Relaxed structures from a DFT study of an adlayer of atomic F on Pt(111)

They can include metastable forms and reference structures, such as a clean host or a free molecule. Learned potentials proposed many of the starting structures, and made any amorphous part.

A slab (F19Pt76), relaxed in rev-vdW-DF2 with the first 38 atoms held:
95
Lattice="12.1874 0 0 -6.0937 10.5546 0 0 0 22.5" pbc="T T F"
Pt 0 0 6
Pt 4.811 0.555 6
Pt 9.622 1.111 6
Pt 2.245 1.667 6
Pt 7.056 2.222 6
Pt -0.321 2.777 6
Pt 4.49 3.333 6
Pt 9.301 3.889 6
Pt 1.924 4.444 6
Pt 6.735 5 6
Pt -0.641 5.555 6
Pt 4.169 6.111 6
Pt -3.207 6.666 6
Pt 1.604 7.222 6
Pt 6.414 7.777 6
Pt -0.962 8.333 6
Pt 3.849 8.888 6
Pt -3.528 9.444 6
Pt 1.283 9.999 6
Pt 3.207 0.37 8.283
Pt 8.018 0.926 8.283
Pt 0.641 1.481 8.283
Pt 5.452 2.037 8.283
Pt 10.263 2.592 8.283
Pt 2.886 3.148 8.283
Pt 7.697 3.703 8.283
Pt 0.321 4.259 8.283
Pt 5.132 4.814 8.283
Pt -2.245 5.37 8.283
Pt 2.566 5.925 8.283
Pt 7.377 6.481 8.283
Pt 0 7.036 8.283
Pt 4.811 7.592 8.283
Pt -2.566 8.147 8.283
Pt 2.245 8.703 8.283
Pt -5.132 9.258 8.283
Pt -0.321 9.814 8.283
Pt 4.49 10.369 8.283
Pt 1.604 0.186 10.547
Pt 6.415 0.741 10.547
Pt 11.225 1.296 10.547
Pt 3.849 1.852 10.547
Pt 8.66 2.407 10.547
Pt 1.283 2.963 10.547
Pt 6.095 3.518 10.547
Pt -1.283 4.074 10.547
Pt 3.529 4.629 10.547
Pt 8.339 5.185 10.547
Pt 0.963 5.741 10.547
Pt 5.774 6.296 10.547
Pt -1.604 6.852 10.547
Pt 3.208 7.407 10.547
Pt -4.169 7.963 10.547
Pt 0.642 8.518 10.547
Pt 5.453 9.073 10.547
Pt -1.925 9.63 10.547
Pt 2.887 10.184 10.547
Pt 4.806 0.551 12.783
Pt 9.618 1.106 12.783
Pt 2.241 1.663 12.783
Pt 7.052 2.217 12.783
Pt -0.324 2.774 12.784
Pt 4.486 3.329 12.783
Pt 9.298 3.884 12.783
Pt 1.92 4.439 12.783
Pt 6.732 4.995 12.783
Pt -0.645 5.551 12.784
Pt 4.165 6.106 12.783
Pt -3.21 6.662 12.784
Pt 1.599 7.216 12.783
Pt 6.411 7.772 12.783
Pt -0.966 8.328 12.783
Pt 3.845 8.883 12.783
Pt -3.532 9.44 12.783
Pt 1.279 9.994 12.783
Pt 6.09 10.551 12.783
F 4.808 0.552 14.688
F 9.618 1.107 14.688
F 2.242 1.663 14.688
F 7.053 2.218 14.688
F -0.324 2.774 14.688
F 4.488 3.33 14.688
F 9.297 3.884 14.688
F 1.922 4.441 14.688
F 6.732 4.996 14.688
F -0.645 5.552 14.688
F 4.167 6.107 14.687
F -3.211 6.663 14.688
F 1.602 7.219 14.688
F 6.411 7.774 14.688
F -0.966 8.33 14.688
F 3.846 8.884 14.687
F -3.531 9.44 14.688
F 1.28 9.995 14.687
F 6.09 10.551 14.688

A slab (F19Pt76), relaxed in rev-vdW-DF2 with the first 38 atoms held:
95
Lattice="12.1874 0 0 -6.0937 10.5546 0 0 0 22.5" pbc="T T F"
Pt 0 0 6
Pt 4.811 0.555 6
Pt 9.622 1.111 6
Pt 2.245 1.667 6
Pt 7.056 2.222 6
Pt -0.321 2.777 6
Pt 4.49 3.333 6
Pt 9.301 3.889 6
Pt 1.924 4.444 6
Pt 6.735 5 6
Pt -0.641 5.555 6
Pt 4.169 6.111 6
Pt -3.207 6.666 6
Pt 1.604 7.222 6
Pt 6.414 7.777 6
Pt -0.962 8.333 6
Pt 3.849 8.888 6
Pt -3.528 9.444 6
Pt 1.283 9.999 6
Pt 3.207 0.37 8.283
Pt 8.018 0.926 8.283
Pt 0.641 1.481 8.283
Pt 5.452 2.037 8.283
Pt 10.263 2.592 8.283
Pt 2.886 3.148 8.283
Pt 7.697 3.703 8.283
Pt 0.321 4.259 8.283
Pt 5.132 4.814 8.283
Pt -2.245 5.37 8.283
Pt 2.566 5.925 8.283
Pt 7.377 6.481 8.283
Pt 0 7.036 8.283
Pt 4.811 7.592 8.283
Pt -2.566 8.147 8.283
Pt 2.245 8.703 8.283
Pt -5.132 9.258 8.283
Pt -0.321 9.814 8.283
Pt 4.49 10.369 8.283
Pt 1.607 0.184 10.548
Pt 6.418 0.74 10.548
Pt 11.228 1.295 10.548
Pt 3.852 1.85 10.548
Pt 8.663 2.406 10.548
Pt 1.286 2.961 10.548
Pt 6.097 3.517 10.548
Pt -1.279 4.072 10.548
Pt 3.532 4.628 10.548
Pt 8.342 5.183 10.548
Pt 0.966 5.739 10.548
Pt 5.777 6.295 10.548
Pt -1.6 6.85 10.548
Pt 3.21 7.406 10.548
Pt -4.166 7.961 10.548
Pt 0.645 8.517 10.548
Pt 5.455 9.072 10.548
Pt -1.921 9.627 10.548
Pt 2.889 10.183 10.549
Pt 4.811 0.546 12.783
Pt 9.622 1.102 12.784
Pt 2.246 1.657 12.784
Pt 7.057 2.213 12.784
Pt -0.32 2.768 12.784
Pt 4.491 3.324 12.784
Pt 9.302 3.879 12.784
Pt 1.926 4.435 12.784
Pt 6.736 4.991 12.784
Pt -0.64 5.545 12.784
Pt 4.17 6.102 12.784
Pt -3.207 6.657 12.784
Pt 1.604 7.212 12.784
Pt 6.414 7.768 12.784
Pt -0.962 8.323 12.784
Pt 3.848 8.88 12.784
Pt -3.528 9.434 12.784
Pt 1.283 9.99 12.784
Pt 6.094 10.545 12.784
F 4.813 0.55 14.688
F 9.623 1.106 14.688
F 2.248 1.66 14.688
F 7.059 2.218 14.688
F -0.317 2.771 14.688
F 4.493 3.328 14.688
F 9.305 3.883 14.688
F 1.928 4.438 14.688
F 6.739 4.995 14.688
F -0.638 5.549 14.688
F 4.172 6.106 14.688
F -3.205 6.66 14.688
F 1.605 7.216 14.688
F 6.415 7.773 14.688
F -0.961 8.326 14.688
F 3.846 8.885 14.689
F -3.525 9.437 14.688
F 1.28 9.996 14.688
F 6.096 10.549 14.688

A slab (F19Pt76), relaxed in rev-vdW-DF2 with the first 38 atoms held:
95
Lattice="12.1874 0 0 -6.0937 10.5546 0 0 0 22.5" pbc="T T F"
Pt 0 0 6
Pt 4.811 0.555 6
Pt 9.622 1.111 6
Pt 2.245 1.667 6
Pt 7.056 2.222 6
Pt -0.321 2.777 6
Pt 4.49 3.333 6
Pt 9.301 3.889 6
Pt 1.924 4.444 6
Pt 6.735 5 6
Pt -0.641 5.555 6
Pt 4.169 6.111 6
Pt -3.207 6.666 6
Pt 1.604 7.222 6
Pt 6.414 7.777 6
Pt -0.962 8.333 6
Pt 3.849 8.888 6
Pt -3.528 9.444 6
Pt 1.283 9.999 6
Pt 3.207 0.37 8.283
Pt 8.018 0.926 8.283
Pt 0.641 1.481 8.283
Pt 5.452 2.037 8.283
Pt 10.263 2.592 8.283
Pt 2.886 3.148 8.283
Pt 7.697 3.703 8.283
Pt 0.321 4.259 8.283
Pt 5.132 4.814 8.283
Pt -2.245 5.37 8.283
Pt 2.566 5.925 8.283
Pt 7.377 6.481 8.283
Pt 0 7.036 8.283
Pt 4.811 7.592 8.283
Pt -2.566 8.147 8.283
Pt 2.245 8.703 8.283
Pt -5.132 9.258 8.283
Pt -0.321 9.814 8.283
Pt 4.49 10.369 8.283
Pt 1.606 0.188 10.548
Pt 6.417 0.744 10.548
Pt 11.228 1.299 10.548
Pt 3.851 1.855 10.548
Pt 8.662 2.41 10.548
Pt 1.285 2.966 10.548
Pt 6.096 3.521 10.548
Pt -1.28 4.077 10.548
Pt 3.53 4.632 10.548
Pt 8.341 5.187 10.548
Pt 0.964 5.743 10.548
Pt 5.776 6.299 10.548
Pt -1.601 6.854 10.548
Pt 3.209 7.409 10.548
Pt -4.167 7.965 10.548
Pt 0.644 8.521 10.548
Pt 5.455 9.076 10.548
Pt -1.922 9.632 10.548
Pt 2.889 10.186 10.549
Pt 4.81 0.554 12.784
Pt 9.62 1.107 12.784
Pt 2.244 1.665 12.784
Pt 7.055 2.219 12.784
Pt -0.322 2.775 12.784
Pt 4.489 3.331 12.784
Pt 9.3 3.885 12.784
Pt 1.923 4.442 12.784
Pt 6.734 4.997 12.783
Pt -0.643 5.553 12.784
Pt 4.168 6.108 12.783
Pt -3.208 6.663 12.783
Pt 1.602 7.219 12.784
Pt 6.414 7.775 12.783
Pt -0.963 8.331 12.784
Pt 3.848 8.885 12.784
Pt -3.529 9.442 12.784
Pt 1.282 9.997 12.784
Pt 6.093 10.552 12.784
F 0.001 0.001 14.688
F 4.811 0.559 14.688
F 9.623 1.109 14.689
F 2.245 1.669 14.688
F 7.056 2.224 14.688
F -0.321 2.779 14.688
F 4.49 3.336 14.688
F 9.301 3.889 14.688
F 1.924 4.447 14.688
F 6.736 5.002 14.688
F -0.642 5.557 14.688
F 4.17 6.112 14.687
F -3.206 6.668 14.688
F 1.603 7.224 14.688
F 6.416 7.779 14.687
F -0.962 8.336 14.688
F 3.851 8.883 14.688
F -3.527 9.446 14.688
F 1.284 10.001 14.688

A slab (F22Pt76), relaxed in rev-vdW-DF2 with the first 38 atoms held:
98
Lattice="12.1874 0 0 -6.0937 10.5546 0 0 0 22.5" pbc="T T F"
Pt 0 0 6
Pt 4.811 0.555 6
Pt 9.622 1.111 6
Pt 2.245 1.667 6
Pt 7.056 2.222 6
Pt -0.321 2.777 6
Pt 4.49 3.333 6
Pt 9.301 3.889 6
Pt 1.924 4.444 6
Pt 6.735 5 6
Pt -0.641 5.555 6
Pt 4.169 6.111 6
Pt -3.207 6.666 6
Pt 1.604 7.222 6
Pt 6.414 7.777 6
Pt -0.962 8.333 6
Pt 3.849 8.888 6
Pt -3.528 9.444 6
Pt 1.283 9.999 6
Pt 3.207 0.37 8.283
Pt 8.018 0.926 8.283
Pt 0.641 1.481 8.283
Pt 5.452 2.037 8.283
Pt 10.263 2.592 8.283
Pt 2.886 3.148 8.283
Pt 7.697 3.703 8.283
Pt 0.321 4.259 8.283
Pt 5.132 4.814 8.283
Pt -2.245 5.37 8.283
Pt 2.566 5.925 8.283
Pt 7.377 6.481 8.283
Pt 0 7.036 8.283
Pt 4.811 7.592 8.283
Pt -2.566 8.147 8.283
Pt 2.245 8.703 8.283
Pt -5.132 9.258 8.283
Pt -0.321 9.814 8.283
Pt 4.49 10.369 8.283
Pt 6.455 0.743 10.501
Pt 11.21 1.288 10.544
Pt 3.839 1.815 10.506
Pt 8.648 2.443 10.51
Pt 1.269 2.907 10.511
Pt 6.066 3.533 10.504
Pt -1.308 4.095 10.487
Pt 3.52 4.619 10.53
Pt 8.304 5.254 10.532
Pt -1.557 6.883 10.517
Pt -1.864 9.606 10.524
Pt 1.586 0.123 10.583
Pt 0.999 5.722 10.551
Pt 5.741 6.347 10.633
Pt -4.201 7.979 10.627
Pt 0.755 8.51 10.572
Pt 2.961 10.162 10.634
Pt 3.241 7.415 10.718
Pt 5.458 9.074 10.757
Pt 4.88 0.554 12.749
Pt 2.301 1.541 12.749
Pt 6.999 2.268 12.748
Pt -0.418 2.885 12.725
Pt 9.21 4.017 12.729
Pt -0.665 5.509 12.725
Pt 9.487 1.361 12.817
Pt 4.457 3.197 12.764
Pt 1.893 4.204 12.763
Pt 6.636 4.898 12.751
Pt -3.011 6.744 12.771
Pt -0.735 8.312 12.774
Pt -3.254 9.434 12.818
Pt 1.26 10.126 12.775
Pt -0.045 0.344 12.914
Pt 4.035 5.804 12.891
Pt 1.569 6.888 12.933
Pt 6.788 7.368 13.127
Pt 3.951 9.495 13.194
F 4.78 7.646 13.688
F -5.338 9.288 13.924
F 2.476 8.302 14.057
F -0.482 3.035 14.629
F 9.167 4.06 14.638
F -0.789 5.461 14.631
F 4.899 0.586 14.658
F 2.328 1.505 14.66
F 9.472 1.502 14.728
F 6.987 2.287 14.658
F 4.451 3.132 14.672
F 1.872 4.05 14.666
F 6.619 4.747 14.659
F -2.901 6.722 14.681
F -0.652 8.315 14.681
F -3.027 9.416 14.715
F 1.202 10.289 14.679
F -0.089 0.733 14.794
F 3.983 5.618 14.794
F 1.342 6.476 14.796
F 6.839 7.138 15.026
F 4.185 9.627 15.091

A slab (F22Pt76), relaxed in rev-vdW-DF2 with the first 38 atoms held:
98
Lattice="12.1874 0 0 -6.0937 10.5546 0 0 0 22.5" pbc="T T F"
Pt 0 0 6
Pt 4.811 0.555 6
Pt 9.622 1.111 6
Pt 2.245 1.667 6
Pt 7.056 2.222 6
Pt -0.321 2.777 6
Pt 4.49 3.333 6
Pt 9.301 3.889 6
Pt 1.924 4.444 6
Pt 6.735 5 6
Pt -0.641 5.555 6
Pt 4.169 6.111 6
Pt -3.207 6.666 6
Pt 1.604 7.222 6
Pt 6.414 7.777 6
Pt -0.962 8.333 6
Pt 3.849 8.888 6
Pt -3.528 9.444 6
Pt 1.283 9.999 6
Pt 3.207 0.37 8.283
Pt 8.018 0.926 8.283
Pt 0.641 1.481 8.283
Pt 5.452 2.037 8.283
Pt 10.263 2.592 8.283
Pt 2.886 3.148 8.283
Pt 7.697 3.703 8.283
Pt 0.321 4.259 8.283
Pt 5.132 4.814 8.283
Pt -2.245 5.37 8.283
Pt 2.566 5.925 8.283
Pt 7.377 6.481 8.283
Pt 0 7.036 8.283
Pt 4.811 7.592 8.283
Pt -2.566 8.147 8.283
Pt 2.245 8.703 8.283
Pt -5.132 9.258 8.283
Pt -0.321 9.814 8.283
Pt 4.49 10.369 8.283
Pt 1.683 0.186 10.532
Pt 11.268 1.294 10.511
Pt 1.316 2.981 10.504
Pt -1.297 4.044 10.5
Pt 3.527 4.647 10.529
Pt 0.937 5.769 10.507
Pt 5.744 6.28 10.55
Pt -1.65 6.817 10.523
Pt 3.17 7.45 10.513
Pt -4.161 7.915 10.517
Pt 5.485 9.089 10.488
Pt 2.894 10.207 10.547
Pt 3.918 1.863 10.629
Pt 8.607 2.359 10.634
Pt 8.281 5.1 10.569
Pt 0.599 8.566 10.587
Pt -1.891 9.657 10.633
Pt 6.096 3.492 10.711
Pt 6.417 0.738 10.757
Pt 0.16 0.001 12.732
Pt 2.217 1.778 12.749
Pt -0.243 2.785 12.748
Pt 6.392 7.806 12.729
Pt 3.995 8.91 12.726
Pt 9.912 1.091 12.821
Pt 9.425 3.829 12.776
Pt 1.825 4.521 12.763
Pt -0.676 5.48 12.751
Pt 3.977 6.247 12.764
Pt -3.331 6.468 12.779
Pt 1.472 7.215 12.75
Pt -1.107 8.082 12.82
Pt -3.557 9.219 12.78
Pt 4.296 3.581 12.882
Pt 6.466 5.185 12.929
Pt 1.594 9.845 12.909
Pt 4.28 0.408 13.141
Pt 7.534 1.807 13.194
F 5.511 2.03 13.686
F 7.246 3.688 14.041
F -0.181 9.985 13.951
F 0.219 0.026 14.641
F 6.409 7.942 14.635
F 4.16 8.898 14.63
F 10.038 1.046 14.731
F 2.095 1.885 14.656
F -0.223 2.8 14.658
F 9.594 3.811 14.68
F 1.774 4.57 14.671
F -0.658 5.459 14.662
F 3.864 6.348 14.667
F -3.369 6.405 14.687
F 1.428 7.218 14.662
F -1.225 7.915 14.72
F -3.632 9.144 14.691
F 4.165 3.745 14.785
F 6.235 5.586 14.794
F 1.97 9.695 14.788
F 4.05 0.505 15.038
F 7.529 1.55 15.092

A slab (F22Pt76), relaxed in rev-vdW-DF2 with the first 38 atoms held:
98
Lattice="12.1874 0 0 -6.0937 10.5546 0 0 0 22.5" pbc="T T F"
Pt 0 0 6
Pt 4.811 0.555 6
Pt 9.622 1.111 6
Pt 2.245 1.667 6
Pt 7.056 2.222 6
Pt -0.321 2.777 6
Pt 4.49 3.333 6
Pt 9.301 3.889 6
Pt 1.924 4.444 6
Pt 6.735 5 6
Pt -0.641 5.555 6
Pt 4.169 6.111 6
Pt -3.207 6.666 6
Pt 1.604 7.222 6
Pt 6.414 7.777 6
Pt -0.962 8.333 6
Pt 3.849 8.888 6
Pt -3.528 9.444 6
Pt 1.283 9.999 6
Pt 3.207 0.37 8.283
Pt 8.018 0.926 8.283
Pt 0.641 1.481 8.283
Pt 5.452 2.037 8.283
Pt 10.263 2.592 8.283
Pt 2.886 3.148 8.283
Pt 7.697 3.703 8.283
Pt 0.321 4.259 8.283
Pt 5.132 4.814 8.283
Pt -2.245 5.37 8.283
Pt 2.566 5.925 8.283
Pt 7.377 6.481 8.283
Pt 0 7.036 8.283
Pt 4.811 7.592 8.283
Pt -2.566 8.147 8.283
Pt 2.245 8.703 8.283
Pt -5.132 9.258 8.283
Pt -0.321 9.814 8.283
Pt 4.49 10.369 8.283
Pt 6.461 0.729 10.51
Pt 3.838 1.824 10.547
Pt 8.695 2.418 10.495
Pt 6.1 3.496 10.481
Pt -1.299 4.127 10.528
Pt 3.491 4.588 10.511
Pt 8.318 5.223 10.52
Pt 0.918 5.762 10.518
Pt 5.761 6.289 10.521
Pt 3.219 7.384 10.504
Pt 0.666 8.547 10.522
Pt 2.972 10.186 10.534
Pt 11.285 1.291 10.643
Pt 1.257 2.939 10.584
Pt -1.662 6.944 10.585
Pt 5.506 9.088 10.648
Pt -1.961 9.657 10.649
Pt -4.187 8.015 10.677
Pt 1.608 0.194 10.752
Pt 7.124 2.225 12.738
Pt 4.565 3.286 12.714
Pt 9.239 3.91 12.749
Pt 1.797 4.519 12.743
Pt 6.677 4.86 12.75
Pt 4.079 5.946 12.748
Pt 1.622 7.182 12.744
Pt 5.081 0.576 12.786
Pt 9.586 1.236 12.769
Pt -0.449 3.014 12.831
Pt -0.749 5.709 12.761
Pt -0.699 8.417 12.84
Pt 3.821 8.664 12.768
Pt 1.481 10.011 12.76
Pt 2.394 1.984 12.931
Pt -3.361 6.494 12.857
Pt 6.291 7.464 12.877
Pt -3.236 10.091 13.133
Pt 5.538 10.42 13.157
F -2.713 8.187 13.816
F -5.005 9.196 13.761
F 0.676 1.305 13.938
F 7.131 2.229 14.649
F 4.684 3.347 14.62
F 5.191 0.662 14.697
F 9.516 1.31 14.683
F -0.568 3.238 14.724
F 9.189 3.848 14.656
F 1.772 4.546 14.656
F 6.641 4.792 14.66
F -0.784 5.806 14.669
F 4.025 5.876 14.655
F 1.632 7.132 14.652
F -0.485 8.502 14.738
F 3.7 8.537 14.673
F 1.55 10.05 14.667
F 2.668 2.175 14.819
F -3.505 6.219 14.751
F 6.133 7.278 14.776
F -3.193 10.257 15.041
F 5.329 10.29 15.055

A slab (F22Pt76), relaxed in rev-vdW-DF2 with the first 38 atoms held:
98
Lattice="12.1874 0 0 -6.0937 10.5546 0 0 0 22.5" pbc="T T F"
Pt 0 0 6
Pt 4.811 0.555 6
Pt 9.622 1.111 6
Pt 2.245 1.667 6
Pt 7.056 2.222 6
Pt -0.321 2.777 6
Pt 4.49 3.333 6
Pt 9.301 3.889 6
Pt 1.924 4.444 6
Pt 6.735 5 6
Pt -0.641 5.555 6
Pt 4.169 6.111 6
Pt -3.207 6.666 6
Pt 1.604 7.222 6
Pt 6.414 7.777 6
Pt -0.962 8.333 6
Pt 3.849 8.888 6
Pt -3.528 9.444 6
Pt 1.283 9.999 6
Pt 3.207 0.37 8.283
Pt 8.018 0.926 8.283
Pt 0.641 1.481 8.283
Pt 5.452 2.037 8.283
Pt 10.263 2.592 8.283
Pt 2.886 3.148 8.283
Pt 7.697 3.703 8.283
Pt 0.321 4.259 8.283
Pt 5.132 4.814 8.283
Pt -2.245 5.37 8.283
Pt 2.566 5.925 8.283
Pt 7.377 6.481 8.283
Pt 0 7.036 8.283
Pt 4.811 7.592 8.283
Pt -2.566 8.147 8.283
Pt 2.245 8.703 8.283
Pt -5.132 9.258 8.283
Pt -0.321 9.814 8.283
Pt 4.49 10.369 8.283
Pt 6.46 0.771 10.526
Pt 6.152 3.498 10.516
Pt 3.524 4.593 10.524
Pt 8.378 5.187 10.497
Pt 0.928 5.746 10.515
Pt 5.772 6.27 10.492
Pt -1.624 6.904 10.521
Pt 3.19 7.378 10.498
Pt -4.193 7.99 10.525
Pt 0.61 8.545 10.502
Pt 5.449 9.074 10.535
Pt 3.822 1.865 10.631
Pt 8.773 2.401 10.566
Pt -1.209 4.051 10.635
Pt -1.979 9.718 10.586
Pt 2.923 10.185 10.554
Pt 1.579 0.22 10.694
Pt 11.259 1.301 10.748
Pt 1.285 2.939 10.683
Pt 6.791 4.981 12.736
Pt 4.196 6.013 12.719
Pt 1.539 7.265 12.717
Pt -1.049 8.477 12.737
Pt 1.28 9.925 12.739
Pt 5.076 0.686 12.826
Pt 7.273 2.24 12.768
Pt 4.708 3.364 12.773
Pt 9.294 4.016 12.772
Pt 1.892 4.663 12.762
Pt -0.739 5.823 12.823
Pt -3.258 6.675 12.755
Pt 6.346 7.62 12.76
Pt 3.794 8.682 12.761
Pt -3.695 9.231 12.883
Pt 5.96 10.253 12.907
Pt 9.576 0.809 12.952
Pt 2.494 2.267 13.13
Pt -0.263 3.369 13.222
F 0.67 1.385 13.748
F 3.06 0.381 13.806
F 10.558 2.132 14.132
F 6.8 4.99 14.646
F 4.224 6.004 14.628
F 1.51 7.286 14.626
F -1.131 8.545 14.647
F 1.155 9.776 14.638
F 5.282 0.759 14.724
F 7.347 2.282 14.676
F 4.839 3.431 14.68
F 9.239 4.121 14.682
F 2.037 4.872 14.662
F -0.743 5.959 14.732
F -3.269 6.617 14.664
F 6.293 7.51 14.666
F 3.749 8.525 14.664
F 9.274 0.405 14.807
F -3.834 8.976 14.777
F 5.817 10.005 14.802
F 2.576 2.437 15.034
F 0.024 3.523 15.105

A slab (F23Pt76), relaxed in rev-vdW-DF2 with the first 38 atoms held:
99
Lattice="12.1874 0 0 -6.0937 10.5546 0 0 0 22.5" pbc="T T F"
Pt 0 0 6
Pt 4.811 0.555 6
Pt 9.622 1.111 6
Pt 2.245 1.667 6
Pt 7.056 2.222 6
Pt -0.321 2.777 6
Pt 4.49 3.333 6
Pt 9.301 3.889 6
Pt 1.924 4.444 6
Pt 6.735 5 6
Pt -0.641 5.555 6
Pt 4.169 6.111 6
Pt -3.207 6.666 6
Pt 1.604 7.222 6
Pt 6.414 7.777 6
Pt -0.962 8.333 6
Pt 3.849 8.888 6
Pt -3.528 9.444 6
Pt 1.283 9.999 6
Pt 3.207 0.37 8.283
Pt 8.018 0.926 8.283
Pt 0.641 1.481 8.283
Pt 5.452 2.037 8.283
Pt 10.263 2.592 8.283
Pt 2.886 3.148 8.283
Pt 7.697 3.703 8.283
Pt 0.321 4.259 8.283
Pt 5.132 4.814 8.283
Pt -2.245 5.37 8.283
Pt 2.566 5.925 8.283
Pt 7.377 6.481 8.283
Pt 0 7.036 8.283
Pt 4.811 7.592 8.283
Pt -2.566 8.147 8.283
Pt 2.245 8.703 8.283
Pt -5.132 9.258 8.283
Pt -0.321 9.814 8.283
Pt 4.49 10.369 8.283
Pt -1.281 4.077 10.446
Pt 6.424 0.766 10.502
Pt 11.201 1.262 10.531
Pt 3.828 1.846 10.501
Pt 8.628 2.426 10.499
Pt 1.288 2.925 10.497
Pt 8.325 5.229 10.535
Pt 1.012 5.735 10.533
Pt -1.565 6.876 10.498
Pt -1.902 9.615 10.5
Pt 1.564 0.12 10.557
Pt 6.06 3.591 10.563
Pt 3.545 4.689 10.615
Pt -4.222 7.947 10.612
Pt 0.728 8.517 10.558
Pt 2.936 10.145 10.614
Pt 5.755 6.319 10.764
Pt 3.246 7.416 10.766
Pt 5.45 9.04 10.76
Pt 4.806 0.545 12.73
Pt 2.241 1.539 12.745
Pt 6.949 2.269 12.746
Pt -0.373 2.815 12.676
Pt 9.367 3.908 12.677
Pt -0.652 5.481 12.677
Pt -0.854 8.374 12.742
Pt 9.431 1.273 12.783
Pt 4.425 3.188 12.762
Pt 1.872 4.194 12.784
Pt -2.97 6.735 12.781
Pt -3.378 9.446 12.76
Pt 1.192 10.111 12.76
Pt -0.074 0.276 12.911
Pt 7.015 4.901 12.923
Pt 1.404 7.005 12.914
Pt 3.657 5.905 13.183
Pt 6.836 7.402 13.171
Pt 3.94 9.429 13.179
F 4.809 7.589 13.723
F 6.661 9.261 14.043
F 5.348 5.149 14.071
F 2.435 8.345 14.063
F 4.811 0.549 14.638
F -0.393 2.971 14.583
F 9.519 3.852 14.584
F -0.773 5.386 14.584
F 9.399 1.41 14.693
F 2.239 1.493 14.656
F 6.914 2.302 14.658
F 4.315 3.034 14.665
F 1.78 4.092 14.695
F -2.833 6.711 14.691
F -0.806 8.404 14.653
F -3.181 9.431 14.661
F 1.119 10.296 14.661
F -0.174 0.721 14.781
F 7.461 4.778 14.792
F 1.067 6.691 14.784
F 3.406 6 15.083
F 6.897 7.161 15.074
F 4.145 9.605 15.078

A slab (F23Pt76), relaxed in rev-vdW-DF2 with the first 38 atoms held:
99
Lattice="12.1874 0 0 -6.0937 10.5546 0 0 0 22.5" pbc="T T F"
Pt 0 0 6
Pt 4.811 0.555 6
Pt 9.622 1.111 6
Pt 2.245 1.667 6
Pt 7.056 2.222 6
Pt -0.321 2.777 6
Pt 4.49 3.333 6
Pt 9.301 3.889 6
Pt 1.924 4.444 6
Pt 6.735 5 6
Pt -0.641 5.555 6
Pt 4.169 6.111 6
Pt -3.207 6.666 6
Pt 1.604 7.222 6
Pt 6.414 7.777 6
Pt -0.962 8.333 6
Pt 3.849 8.888 6
Pt -3.528 9.444 6
Pt 1.283 9.999 6
Pt 3.207 0.37 8.283
Pt 8.018 0.926 8.283
Pt 0.641 1.481 8.283
Pt 5.452 2.037 8.283
Pt 10.263 2.592 8.283
Pt 2.886 3.148 8.283
Pt 7.697 3.703 8.283
Pt 0.321 4.259 8.283
Pt 5.132 4.814 8.283
Pt -2.245 5.37 8.283
Pt 2.566 5.925 8.283
Pt 7.377 6.481 8.283
Pt 0 7.036 8.283
Pt 4.811 7.592 8.283
Pt -2.566 8.147 8.283
Pt 2.245 8.703 8.283
Pt -5.132 9.258 8.283
Pt -0.321 9.814 8.283
Pt 4.49 10.369 8.283
Pt 1.627 0.167 10.494
Pt 11.206 1.252 10.534
Pt 3.862 1.884 10.493
Pt 1.287 2.95 10.479
Pt -1.306 4.038 10.479
Pt 8.312 5.203 10.541
Pt 0.962 5.741 10.511
Pt -1.576 6.846 10.486
Pt -4.158 7.973 10.519
Pt -1.866 9.648 10.511
Pt 6.449 0.743 10.642
Pt 8.603 2.386 10.553
Pt 6.051 3.61 10.557
Pt 3.516 4.731 10.591
Pt 0.694 8.545 10.61
Pt 5.421 9.046 10.626
Pt 5.742 6.335 10.72
Pt 3.2 7.44 10.74
Pt 2.873 10.172 10.7
Pt 2.239 1.635 12.728
Pt -0.294 2.715 12.695
Pt 4.349 3.336 12.739
Pt 9.3 3.867 12.713
Pt -0.725 5.407 12.72
Pt -3.068 6.678 12.726
Pt -0.984 8.259 12.714
Pt -3.378 9.492 12.741
Pt 4.74 0.693 12.769
Pt 9.692 1.262 12.787
Pt 6.888 2.455 12.801
Pt 1.802 4.273 12.774
Pt -5.883 10.531 12.761
Pt 6.948 5.136 12.915
Pt 1.335 6.99 12.864
Pt 6.74 7.811 12.88
Pt 4.114 9.404 13.08
Pt 3.621 5.956 13.193
Pt 0.761 9.993 13.191
F 4.804 7.559 13.762
F 2.33 8.638 13.781
F 8.097 0.831 14.081
F 5.347 5.279 14.135
F 10.228 1.388 14.64
F 2.223 1.628 14.639
F -0.154 2.791 14.598
F 4.183 3.226 14.642
F 9.43 3.724 14.619
F -0.803 5.324 14.628
F -2.96 6.712 14.632
F -1.121 8.168 14.622
F -3.308 9.519 14.648
F 0.34 0.031 14.67
F 4.643 0.737 14.682
F 6.67 2.694 14.69
F 1.723 4.236 14.691
F 7.495 5.1 14.763
F 1.038 6.865 14.759
F 6.972 7.882 14.78
F 4.199 9.558 14.992
F 3.338 6.117 15.083
F 0.542 9.806 15.081
